Relaxed structures from a DFT study of a C dangling bond (backed by three Si) near the interface of SiO2 on the polar faces of 4H-SiC

They can include metastable forms and reference structures, such as a clean host or a free molecule. Learned potentials proposed many of the starting structures, and made any amorphous part.

A reaction's end (C91H8O63Si120), relaxed in r2SCAN:
282
Lattice="11.0972 0 0 -0.4268 11.089 0 -0.8096 0.6209 25.9901" pbc="T T T"
H 9.3 8.722 0.274
C 4.058 4.627 0.504
C 4.943 1.624 0.637
C 3.178 7.618 0.629
C 8.241 8.94 0.605
C 7.986 1.034 0.724
C 0.969 5.313 0.728
C 6.152 6.837 0.681
C 10.868 0.116 0.777
C 1.895 2.388 0.757
C 10.024 3.046 0.784
C 7.046 3.879 0.773
C 9.192 6.056 0.812
C 0.197 8.306 0.821
C 5.345 9.8 0.777
C 2.334 10.553 0.757
Si 3.635 2.893 1.231
Si 2.752 5.853 1.169
Si 6.607 2.165 1.34
Si 5.735 5.109 1.285
Si 4.882 8.072 1.326
Si 1.869 8.799 1.32
Si 7.072 10.333 1.255
Si 1.494 0.669 1.379
Si 0.614 3.59 1.381
Si 8.752 4.312 1.394
Si -0.207 6.643 1.409
Si 7.834 7.255 1.35
Si 4.051 11.028 1.354
Si 9.651 1.369 1.503
Si 10.233 9.54 1.5
C 2.758 5.839 3.126
C 6.608 2.144 3.229
C 3.632 2.893 3.16
C 5.737 5.105 3.189
C 7.885 7.314 3.227
C 4.894 8.065 3.212
C 1.932 8.804 3.24
C 7.063 10.301 3.173
C 4.053 11.028 3.236
C 1.485 0.665 3.263
C 9.614 1.389 3.335
C 0.629 3.606 3.262
C 8.745 4.35 3.266
C -0.216 6.561 3.287
C 10.006 9.535 3.316
Si 5.321 3.381 3.84
Si 2.351 4.123 3.82
Si 4.456 6.335 3.821
Si 1.502 7.072 3.848
Si 6.603 8.563 3.832
Si 6.186 0.422 3.851
Si 3.203 1.174 3.856
Si 0.226 1.895 3.924
Si 8.308 2.632 3.893
Si 10.457 4.844 3.892
Si 7.447 5.586 3.854
Si 9.598 7.789 3.891
Si 3.622 9.298 3.866
Si 0.659 10.023 3.906
Si 8.734 10.762 3.917
C 6.184 0.412 5.748
C 5.324 3.377 5.742
C 2.353 4.121 5.735
C 7.451 5.593 5.746
C 4.464 6.34 5.728
C 1.502 7.07 5.75
C 6.602 8.564 5.733
C 3.197 1.169 5.761
C 0.212 1.894 5.798
C 8.306 2.63 5.773
C 10.452 4.844 5.774
C 9.592 7.804 5.774
C 3.623 9.301 5.764
C 0.636 10.028 5.791
C 8.73 10.757 5.791
Si 1.494 0.669 6.412
Si 9.588 1.397 6.395
Si 6.596 2.134 6.379
Si 3.623 2.89 6.388
Si 0.649 3.627 6.386
Si 8.738 4.359 6.377
Si 5.738 5.108 6.363
Si 2.771 5.842 6.383
Si -0.206 6.574 6.375
Si 7.874 7.325 6.367
Si 4.896 8.064 6.373
Si 1.922 8.792 6.396
Si 10.019 9.529 6.405
Si 7.024 10.275 6.402
Si 4.05 11.022 6.392
C 5.734 5.111 8.248
C 7.869 7.332 8.243
C 1.488 0.671 8.299
C 9.585 1.393 8.266
C 6.589 2.126 8.263
C 3.622 2.886 8.289
C 0.652 3.628 8.265
C 8.738 4.358 8.255
C 2.767 5.841 8.284
C -0.205 6.582 8.253
C 4.896 8.063 8.27
C 1.916 8.796 8.286
C 10.019 9.535 8.288
C 7.021 10.279 8.293
C 4.044 11.021 8.29
Si 6.999 3.858 8.845
Si 9.169 6.115 8.835
Si 7.881 0.918 8.923
Si 4.89 1.652 8.945
Si 1.918 2.403 8.932
Si 10.047 3.109 8.86
Si 4.041 4.609 8.924
Si 1.06 5.348 8.917
Si 6.172 6.831 8.896
Si 3.197 7.565 8.923
Si 0.206 8.301 8.909
Si 8.303 9.046 8.911
Si 5.316 9.783 8.929
Si 2.34 10.523 8.922
Si -0.656 11.267 8.916
C 10.055 3.098 10.721
C 6.989 3.849 10.697
C 9.166 6.121 10.685
C 7.882 0.924 10.834
C 1.913 2.411 10.838
C 4.043 4.611 10.833
C 1.056 5.345 10.828
C 6.171 6.831 10.795
C 3.198 7.569 10.83
C 0.198 8.297 10.8
C 8.3 9.046 10.807
C 5.314 9.785 10.834
C 2.332 10.525 10.811
C -0.663 11.275 10.808
C 4.885 1.652 10.875
Si 8.736 4.356 11.116
Si 1.477 0.677 11.419
Si 5.775 5.094 11.402
Si -0.254 6.563 11.41
Si 7.886 7.3 11.402
Si 1.901 8.801 11.429
Si 10.017 9.544 11.409
Si 9.591 1.427 11.463
Si 6.61 2.165 11.462
Si 3.605 2.902 11.51
Si 0.608 3.624 11.466
Si 2.768 5.845 11.466
Si 4.906 8.061 11.475
Si 7.024 10.28 11.452
Si 4.026 10.999 11.489
C 8.74 4.341 12.841
C 1.478 0.679 13.276
C 5.817 5.082 13.285
C -0.284 6.537 13.314
C 7.902 7.273 13.301
C 1.879 8.799 13.303
C 10.017 9.56 13.279
C 7.022 10.281 13.341
C 9.585 1.454 13.441
C 6.621 2.178 13.397
C 0.566 3.628 13.419
C 2.784 5.861 13.372
C 4.92 8.057 13.419
C 4.02 10.982 13.411
C 3.584 2.922 13.475
Si 7.638 5.44 13.816
Si 8.357 2.881 13.898
Si 10.197 4.795 13.867
Si 4.554 6.301 13.938
Si 1.422 7.076 13.91
Si 9.597 7.818 13.867
Si 0.618 10.047 13.897
Si 8.73 10.78 13.945
Si 6.169 0.429 13.976
Si 3.164 1.148 13.975
Si 0.226 1.877 14.001
Si 5.349 3.415 13.978
Si 6.662 8.529 13.979
Si 3.556 9.218 14.044
Si 2.247 4.197 14.055
C 8.722 4.409 15.166
H 1.26 7.153 15.356
O 9.536 7.953 15.5
O 0.666 10.216 15.544
O 6.052 0.431 15.592
O 2.955 1.028 15.607
O 5.508 3.628 15.611
O 4.784 6.166 15.569
O 6.985 8.571 15.614
O 8.734 10.526 15.579
O 0.427 1.667 15.662
O 1.985 4.481 15.671
O 3.32 8.946 15.662
Si 8.483 9.016 16.149
Si 1.524 0.55 16.23
H 8.702 4.45 16.252
Si 5.176 4.916 16.537
H 10.39 1.767 17.09
Si 2.386 5.132 17.11
O 2.431 6.749 17.106
Si 3.062 8.247 17.12
Si 6.202 0.76 17.152
O 7.431 1.794 17.317
O 3.867 4.567 17.422
O 4.863 1.483 17.73
O 6.261 5.289 17.669
O 8.742 8.97 17.719
O 4.523 8.183 17.796
O 1.201 11.511 17.831
O 10.001 1.546 17.948
O 6.048 10.422 17.886
O 2.064 9.107 18.065
O 1.48 4.583 18.334
Si 8.591 2.167 18.38
O 8.705 3.789 18.517
Si 5.554 9.074 18.647
O 8.931 6.491 18.709
Si 1.444 10.326 18.936
Si 8.37 7.996 18.951
Si 4.534 2.229 19.136
O 6.758 8.077 19.054
O 2.971 2.608 19.285
Si 5.865 5.049 19.265
O 5.468 3.493 19.424
Si 8.684 5.085 19.491
O 0.031 10.015 19.644
Si 1.858 3.709 19.662
H 4.815 5.946 19.735
O 8.149 1.465 19.772
O 4.819 9.549 19.993
O 7.21 5.238 20.147
O 0.504 3.001 20.203
O 2.468 10.679 20.16
O 4.954 1.159 20.263
O 9.019 8.593 20.292
O 9.78 4.871 20.652
Si 4.018 10.773 20.653
Si 10.069 9.697 20.824
O 2.409 4.662 20.881
Si 8.649 1.175 21.274
Si -0.537 3.607 21.305
O 9.229 10.993 21.313
O 9.5 2.48 21.742
O 1.01 6.706 21.746
O -0.251 9.039 22.082
O 7.316 0.935 22.188
Si 1.624 5.265 22.176
O 4.449 10.705 22.212
O 0.392 4.224 22.503
Si 0.168 7.647 22.767
Si 5.567 11.562 23.023
O 9.937 6.805 23.206
O 2.507 5.539 23.505
O 5.215 1.626 23.805
O 1.139 7.9 24.037
O 8.85 4.445 24.091
O 4.026 3.693 24.211
O 6.63 8.229 24.194
O 9.78 2.009 24.341
O 5.066 5.957 24.3
O 3.913 8.151 24.264
O 2.388 10.097 24.337
O 8.627 10.405 24.314
O 6.066 10.654 24.255
O -0.013 11.209 24.324
O 2.612 1.552 24.362
Si 9.575 5.882 24.475
Si 3.646 5.176 24.603
Si 4.05 2.202 24.742
Si 7.223 9.668 24.713
Si 5.298 7.482 24.797
Si 2.42 8.542 24.77
Si 1.486 11.289 24.904
Si 9.629 11.589 24.894
Si 8.816 3.116 25.044
O 7.456 2.135 25.322
O -0.112 5.673 25.29
O 8.481 6.72 25.346
H 1.004 3.012 25.652
H 6.27 4.492 25.668
H 4.479 10.432 25.675

A reaction's end (C91H8O63Si120), relaxed in r2SCAN:
282
Lattice="11.0972 0 0 -0.4268 11.089 0 -0.8096 0.6209 25.9901" pbc="T T T"
H 2.017 7.656 0.21
C 4.072 4.613 0.5
C 3.127 7.574 0.522
C 7.961 1.044 0.727
C 4.939 1.635 0.652
C 0.97 5.306 0.731
C 6.13 6.874 0.685
C 8.281 9.033 0.694
C 10.854 0.112 0.76
C 1.885 2.391 0.76
C 10.012 3.055 0.781
C 7.042 3.899 0.775
C 9.188 6.076 0.81
C 0.214 8.305 0.814
C 5.292 9.821 0.773
C 2.322 10.579 0.763
Si 3.628 2.886 1.237
Si 2.758 5.784 1.176
Si 6.604 2.182 1.347
Si 5.742 5.129 1.289
Si 7.856 7.332 1.342
Si 4.871 8.109 1.325
Si 10.026 9.467 1.346
Si 7.042 10.321 1.263
Si 1.447 0.678 1.379
Si 0.598 3.586 1.384
Si 8.747 4.329 1.394
Si -0.209 6.65 1.409
Si 1.777 8.927 1.416
Si 4.035 11.054 1.369
Si 9.636 1.362 1.488
C 2.751 5.846 3.118
C 6.596 2.157 3.234
C 3.619 2.9 3.164
C 5.728 5.116 3.189
C 7.872 7.323 3.226
C 4.861 8.076 3.199
C 7.03 10.316 3.185
C 4.037 11.043 3.245
C 1.466 0.674 3.261
C 9.599 1.392 3.326
C 0.616 3.612 3.263
C 8.735 4.358 3.265
C -0.228 6.568 3.286
C 1.924 8.822 3.267
C 9.991 9.531 3.258
Si 5.31 3.39 3.841
Si 2.336 4.125 3.822
Si 4.447 6.341 3.82
Si 1.485 7.075 3.846
Si 6.591 8.575 3.825
Si 6.173 0.436 3.861
Si 3.181 1.182 3.86
Si 0.205 1.9 3.92
Si 8.3 2.637 3.89
Si 10.444 4.853 3.891
Si 7.44 5.599 3.851
Si 9.585 7.811 3.881
Si 3.613 9.321 3.881
Si 0.603 10.036 3.892
Si 8.726 10.752 3.895
C 5.312 3.385 5.743
C 2.341 4.13 5.733
C 7.44 5.6 5.744
C 4.452 6.349 5.724
C 1.493 7.077 5.745
C 6.586 8.569 5.729
C 6.169 0.423 5.754
C 3.182 1.176 5.763
C 0.198 1.901 5.796
C 8.296 2.636 5.771
C 10.441 4.851 5.773
C 9.582 7.811 5.769
C 3.613 9.31 5.77
C 0.619 10.035 5.782
C 8.72 10.761 5.78
Si 1.479 0.674 6.409
Si 9.576 1.399 6.39
Si 6.586 2.143 6.38
Si 3.612 2.898 6.388
Si 0.636 3.633 6.384
Si 8.727 4.365 6.375
Si 5.729 5.116 6.361
Si 2.76 5.849 6.382
Si -0.219 6.582 6.371
Si 7.863 7.332 6.361
Si 4.885 8.071 6.375
Si 1.907 8.802 6.391
Si 10.005 9.535 6.401
Si 7.013 10.282 6.395
Si 4.038 11.033 6.397
C 5.725 5.117 8.246
C -0.214 6.588 8.25
C 7.859 7.338 8.24
C 1.477 0.676 8.297
C 9.575 1.397 8.263
C 6.579 2.133 8.264
C 3.612 2.892 8.288
C 0.643 3.633 8.263
C 8.728 4.363 8.253
C 2.758 5.847 8.282
C 4.886 8.068 8.27
C 1.906 8.802 8.283
C 10.008 9.541 8.286
C 7.012 10.284 8.289
C 4.033 11.027 8.292
Si 6.991 3.864 8.844
Si 9.16 6.12 8.832
Si 7.872 0.923 8.921
Si 4.881 1.658 8.945
Si 1.908 2.407 8.931
Si 10.037 3.112 8.857
Si 4.032 4.614 8.922
Si 1.051 5.352 8.915
Si 6.163 6.836 8.895
Si 3.187 7.571 8.922
Si 0.195 8.306 8.907
Si 8.294 9.051 8.909
Si 5.307 9.789 8.928
Si 2.329 10.528 8.922
Si -0.667 11.272 8.915
C 10.048 3.101 10.719
C 6.982 3.854 10.696
C 9.159 6.125 10.683
C 7.875 0.927 10.833
C 1.905 2.415 10.837
C 4.035 4.615 10.831
C 1.049 5.348 10.827
C 6.164 6.834 10.793
C 3.19 7.573 10.829
C 0.191 8.301 10.798
C 8.293 9.05 10.805
C 5.307 9.789 10.833
C 2.324 10.529 10.81
C -0.671 11.28 10.807
C 4.878 1.656 10.875
Si 8.729 4.36 11.114
Si 1.469 0.68 11.419
Si 5.769 5.097 11.401
Si -0.26 6.567 11.408
Si 7.879 7.304 11.4
Si 1.894 8.804 11.429
Si 10.011 9.548 11.408
Si 9.584 1.431 11.463
Si 6.603 2.169 11.461
Si 3.598 2.906 11.509
Si 0.601 3.627 11.466
Si 2.761 5.849 11.465
Si 4.899 8.065 11.473
Si 7.018 10.284 11.45
Si 4.019 11.003 11.487
C 8.735 4.343 12.839
C 1.473 0.682 13.277
C 5.812 5.084 13.283
C -0.289 6.538 13.311
C 7.897 7.275 13.297
C 1.874 8.801 13.304
C 10.013 9.563 13.278
C 7.018 10.283 13.339
C 9.581 1.456 13.444
C 6.616 2.18 13.395
C 0.561 3.63 13.421
C 2.779 5.863 13.372
C 4.915 8.058 13.417
C 4.016 10.984 13.409
C 3.58 2.925 13.472
Si 7.633 5.442 13.814
Si 8.352 2.883 13.897
Si 10.191 4.798 13.867
Si 4.55 6.302 13.937
Si 1.417 7.077 13.91
Si 9.593 7.819 13.863
Si 0.615 10.049 13.899
Si 8.726 10.781 13.945
Si 6.165 0.43 13.974
Si 3.161 1.151 13.973
Si 0.222 1.878 14.006
Si 5.344 3.416 13.975
Si 6.658 8.53 13.977
Si 3.553 9.219 14.044
Si 2.243 4.199 14.054
C 8.716 4.413 15.165
H 1.256 7.152 15.357
O 9.534 7.951 15.495
O 0.669 10.217 15.546
O 6.052 0.428 15.591
O 2.957 1.032 15.605
O 5.505 3.625 15.609
O 4.785 6.165 15.569
O 6.983 8.567 15.611
O 8.729 10.523 15.579
O 0.427 1.665 15.668
O 1.988 4.48 15.672
O 3.322 8.942 15.662
Si 8.481 9.011 16.147
Si 1.531 0.551 16.233
H 8.696 4.454 16.251
Si 5.179 4.914 16.535
H 10.391 1.743 17.107
Si 2.39 5.13 17.111
O 2.433 6.746 17.109
Si 3.073 8.242 17.12
Si 6.216 0.741 17.152
O 7.44 1.78 17.32
O 3.872 4.567 17.423
O 6.269 5.279 17.667
O 8.747 8.955 17.715
O 4.877 1.446 17.751
O 4.536 8.17 17.791
O 1.225 11.509 17.833
O 6.076 10.399 17.872
O 10.004 1.516 17.965
O 2.086 9.105 18.071
O 1.49 4.574 18.336
Si 8.595 2.144 18.392
O 8.716 3.766 18.524
Si 5.571 9.059 18.641
O 8.941 6.471 18.705
Si 8.382 7.977 18.945
Si 1.469 10.325 18.942
Si 4.545 2.207 19.147
O 6.77 8.057 19.054
O 2.979 2.583 19.271
Si 5.874 5.033 19.262
O 5.474 3.479 19.419
Si 8.694 5.067 19.492
O 0.046 10.019 19.632
Si 1.871 3.684 19.653
H 4.825 5.931 19.736
O 8.141 1.444 19.781
O 4.839 9.547 19.983
O 7.219 5.221 20.145
O 0.513 2.984 20.195
O 2.49 10.661 20.178
O 4.957 1.157 20.297
O 9.041 8.576 20.28
O 9.791 4.857 20.654
Si 4.046 10.759 20.674
Si 10.083 9.689 20.806
O 2.439 4.619 20.88
Si 8.654 1.154 21.281
Si -0.526 3.587 21.299
O 9.241 10.976 21.305
O 9.51 2.462 21.732
O 1.041 6.663 21.718
O -0.215 9.02 22.047
O 7.336 0.916 22.213
Si 1.649 5.224 22.167
O 4.504 10.658 22.225
O 0.41 4.197 22.498
Si 0.207 7.629 22.72
Si 5.615 11.499 23.073
O 9.989 6.804 23.21
O 2.538 5.49 23.499
O 5.215 1.537 23.853
O 1.242 7.916 23.94
O 8.871 4.453 24.082
O 4.146 3.694 24.223
O 4.025 8.24 24.192
O 9.778 2.028 24.324
O 5.073 5.997 24.308
O 6.729 8.224 24.28
O 2.418 10.152 24.329
O 8.701 10.4 24.306
O 6.151 10.613 24.3
O 0.011 11.253 24.308
O 2.617 1.602 24.387
Si 9.605 5.88 24.474
Si 3.685 5.162 24.6
Si 2.523 8.583 24.634
Si 4.081 2.201 24.76
Si 5.359 7.515 24.802
Si 7.341 9.667 24.831
Si 1.493 11.33 24.905
Si 9.646 11.615 24.887
Si 8.812 3.123 25.039
O 7.449 2.148 25.319
O -0.073 5.684 25.286
O 8.52 6.709 25.35
H 0.992 3.021 25.655
H 6.27 4.502 25.671
H 4.461 10.465 25.671

A reaction's end (C91H8O63Si120), relaxed in r2SCAN:
282
Lattice="11.0972 0 0 -0.4268 11.089 0 -0.8096 0.6209 25.9901" pbc="T T T"
C 4.111 4.613 0.49
C 1.077 5.255 0.534
H 0.862 6.365 0.484
C 4.933 1.629 0.647
C 3.168 7.624 0.624
C 7.959 1.042 0.737
C 6.147 6.865 0.697
C 8.276 9.037 0.701
C 10.851 0.125 0.758
C 1.883 2.41 0.758
C 10.006 3.065 0.771
C 7.045 3.886 0.778
C 9.166 6.057 0.801
C 0.172 8.315 0.817
C 5.301 9.819 0.78
C 2.31 10.562 0.75
Si 2.851 5.835 1.133
Si 3.635 2.892 1.231
Si 6.595 2.173 1.349
Si 5.761 5.127 1.292
Si 7.831 7.339 1.337
Si 4.869 8.094 1.331
Si 1.839 8.811 1.325
Si 7.033 10.323 1.269
Si 1.456 0.669 1.371
Si 0.584 3.595 1.374
Si 8.736 4.314 1.397
Si 10.011 9.496 1.357
Si 4.023 11.037 1.359
Si 9.634 1.366 1.49
Si 10.691 6.802 1.512
C 2.745 5.842 3.092
C 6.591 2.155 3.236
C 3.62 2.902 3.159
C 0.612 3.631 3.244
C 5.729 5.115 3.192
C 7.874 7.325 3.227
C 4.876 8.078 3.215
C 1.914 8.818 3.235
C 7.029 10.32 3.192
C 4.031 11.04 3.239
C 1.465 0.678 3.254
C 9.597 1.4 3.326
C 8.729 4.36 3.266
C -0.235 6.568 3.308
C 9.985 9.545 3.267
Si 5.308 3.391 3.842
Si 2.34 4.131 3.81
Si 4.448 6.348 3.814
Si 1.499 7.089 3.834
Si 6.588 8.58 3.834
Si 6.165 0.433 3.86
Si 3.181 1.181 3.853
Si 0.207 1.903 3.911
Si 8.293 2.636 3.892
Si 10.433 4.846 3.898
Si 7.435 5.602 3.856
Si 9.566 7.836 3.905
Si 3.603 9.313 3.866
Si 0.614 10.031 3.876
Si 8.721 10.763 3.902
C 5.31 3.387 5.743
C 2.339 4.132 5.725
C 7.439 5.603 5.747
C 4.449 6.348 5.721
C 1.491 7.077 5.737
C 6.588 8.571 5.736
C 6.166 0.424 5.754
C 3.181 1.179 5.758
C 0.198 1.907 5.788
C 8.292 2.639 5.772
C 10.438 4.853 5.773
C 9.58 7.816 5.779
C 3.608 9.311 5.763
C 0.619 10.037 5.775
C 8.718 10.767 5.785
Si 1.479 0.675 6.402
Si 9.575 1.404 6.389
Si 6.582 2.143 6.38
Si 3.609 2.898 6.385
Si 0.637 3.634 6.382
Si 8.723 4.367 6.378
Si 5.725 5.117 6.361
Si 2.758 5.85 6.378
Si -0.217 6.584 6.372
Si 7.859 7.334 6.369
Si 4.882 8.073 6.371
Si 1.905 8.805 6.386
Si 10.008 9.544 6.403
Si 7.011 10.286 6.399
Si 4.034 11.032 6.393
C 5.723 5.119 8.246
C -0.214 6.589 8.249
C 7.859 7.34 8.244
C 1.476 0.678 8.293
C 9.575 1.401 8.262
C 6.578 2.134 8.264
C 3.61 2.893 8.286
C 0.642 3.635 8.261
C 8.728 4.365 8.254
C 2.756 5.848 8.279
C 4.884 8.07 8.268
C 1.904 8.803 8.28
C 10.008 9.544 8.287
C 7.011 10.287 8.291
C 4.032 11.028 8.29
Si 6.989 3.866 8.844
Si 9.16 6.122 8.834
Si 7.872 0.925 8.921
Si 4.88 1.659 8.944
Si 1.907 2.408 8.929
Si 10.037 3.115 8.858
Si 4.03 4.616 8.921
Si 1.051 5.354 8.915
Si 6.161 6.838 8.896
Si 3.186 7.573 8.92
Si 0.195 8.309 8.906
Si 8.294 9.054 8.911
Si 5.305 9.791 8.927
Si 2.328 10.53 8.919
Si -0.667 11.274 8.915
C 10.048 3.102 10.72
C 6.982 3.855 10.696
C 9.159 6.126 10.684
C 7.875 0.929 10.833
C 1.905 2.416 10.836
C 4.035 4.616 10.83
C 1.049 5.35 10.826
C 6.163 6.836 10.793
C 3.19 7.574 10.827
C 0.191 8.302 10.798
C 8.293 9.052 10.806
C 5.306 9.79 10.833
C 2.324 10.53 10.809
C -0.671 11.281 10.807
C 4.877 1.657 10.874
Si 8.729 4.361 11.115
Si 1.469 0.682 11.42
Si 5.768 5.099 11.401
Si -0.26 6.568 11.409
Si 7.879 7.306 11.401
Si 1.894 8.806 11.429
Si 10.011 9.549 11.408
Si 9.584 1.432 11.464
Si 6.603 2.17 11.461
Si 3.598 2.907 11.508
Si 0.601 3.628 11.466
Si 2.761 5.85 11.464
Si 4.898 8.066 11.473
Si 7.018 10.286 11.451
Si 4.018 11.004 11.487
C 8.735 4.344 12.84
C 1.474 0.682 13.277
C 5.812 5.085 13.283
C -0.288 6.539 13.311
C 7.898 7.276 13.298
C 1.875 8.802 13.304
C 10.013 9.564 13.279
C 7.018 10.284 13.341
C 9.581 1.458 13.444
C 6.616 2.181 13.395
C 0.562 3.631 13.421
C 2.78 5.864 13.372
C 4.916 8.059 13.418
C 4.016 10.985 13.41
C 3.58 2.925 13.473
Si 7.633 5.443 13.815
Si 8.352 2.884 13.898
Si 10.192 4.798 13.867
Si 4.551 6.303 13.938
Si 1.418 7.078 13.91
Si 9.593 7.82 13.864
Si 0.615 10.05 13.899
Si 8.726 10.782 13.947
Si 6.166 0.432 13.975
Si 3.16 1.152 13.975
Si 0.223 1.879 14.007
Si 5.345 3.417 13.976
Si 6.659 8.532 13.979
Si 3.554 9.22 14.044
Si 2.244 4.2 14.054
C 8.716 4.412 15.165
H 1.257 7.153 15.357
O 9.536 7.952 15.496
O 0.669 10.216 15.547
O 6.052 0.432 15.591
O 2.956 1.031 15.608
O 5.507 3.626 15.609
O 4.788 6.166 15.568
O 6.986 8.568 15.613
O 8.731 10.524 15.58
O 0.428 1.664 15.669
O 1.991 4.481 15.672
O 3.325 8.944 15.663
Si 1.53 0.549 16.237
Si 8.484 9.013 16.15
H 8.695 4.453 16.252
Si 5.183 4.915 16.536
H 10.395 1.746 17.105
Si 2.395 5.131 17.111
O 2.438 6.748 17.107
Si 3.08 8.242 17.122
Si 6.219 0.74 17.154
O 7.442 1.779 17.321
O 3.876 4.569 17.424
O 6.274 5.282 17.666
O 8.754 8.957 17.718
O 4.88 1.441 17.756
O 4.545 8.168 17.789
O 1.22 11.503 17.838
O 6.084 10.396 17.869
O 10.008 1.516 17.962
O 2.095 9.105 18.075
O 1.494 4.575 18.335
Si 8.599 2.142 18.392
O 8.719 3.764 18.524
Si 5.579 9.058 18.64
O 8.948 6.472 18.703
Si 1.475 10.322 18.948
Si 8.392 7.979 18.95
O 6.78 8.06 19.058
Si 4.554 2.207 19.152
O 2.99 2.592 19.277
Si 5.882 5.033 19.262
O 5.488 3.476 19.414
Si 8.701 5.067 19.489
Si 1.879 3.691 19.654
H 4.831 5.927 19.738
O 0.062 10.004 19.654
O 8.15 1.437 19.781
O 4.844 9.549 19.978
O 7.227 5.223 20.144
O 0.525 2.983 20.193
O 2.499 10.668 20.177
O 4.965 1.159 20.304
O 9.055 8.568 20.288
O 9.8 4.856 20.648
Si 4.053 10.758 20.675
Si -1.001 9.678 20.827
O 2.436 4.637 20.878
Si 8.665 1.149 21.281
Si -0.518 3.587 21.293
O 9.251 10.97 21.312
O 9.521 2.459 21.726
O 1.056 6.684 21.758
O -0.218 9.015 22.084
O 7.347 0.912 22.214
Si 1.655 5.233 22.176
O 4.514 10.65 22.224
O 0.411 4.204 22.494
Si 0.203 7.626 22.767
Si 5.621 11.497 23.069
O 9.97 6.779 23.199
O 2.552 5.481 23.503
O 5.224 1.54 23.842
O 8.806 4.433 24.063
O 1.164 7.865 24.054
O 4.157 3.687 24.22
O 9.757 2.025 24.318
O 5.1 5.995 24.299
O 3.944 8.188 24.27
O 6.711 8.22 24.301
O 2.369 10.107 24.322
O 8.696 10.395 24.311
O 6.149 10.613 24.3
O 0.003 11.27 24.302
O 2.63 1.581 24.369
Si 9.601 5.822 24.435
Si 3.713 5.162 24.589
Si 4.085 2.192 24.752
Si 5.328 7.517 24.817
Si 2.44 8.557 24.765
Si 7.332 9.665 24.838
Si 1.491 11.317 24.897
Si 9.639 11.614 24.883
Si 8.784 3.109 25.032
O -0.042 5.468 25.178
O 7.431 2.141 25.327
O 8.607 6.707 25.367
H 0.994 3.03 25.653
H 6.268 4.495 25.673
H 4.46 10.449 25.678
